Relaxed crystal structures

Y2BiAs (R-3m), relaxed in r2SCAN+rVV10:
{"group": "R-3m", "cell": {"a": 4.248, "c": 21.177}, "sites": [["Bi", "3a", 0, 0, 0], ["As", "3b", 0, 0, 0.5], ["Y", "6c", 0, 0, 0.2427]]}

ThBi (Pm-3m), relaxed in r2SCAN+rVV10:
{"group": "Pm-3m", "cell": {"a": 3.932}, "sites": [["Th", "1a", 0, 0, 0], ["Bi", "1b", 0.5, 0.5, 0.5]]}

LaYBi2 (R-3m), relaxed in r2SCAN+rVV10:
{"group": "R-3m", "cell": {"a": 4.573, "c": 22.326}, "sites": [["La", "3a", 0, 0, 0], ["Y", "3b", 0, 0, 0.5], ["Bi", "6c", 0, 0, 0.2458]]}
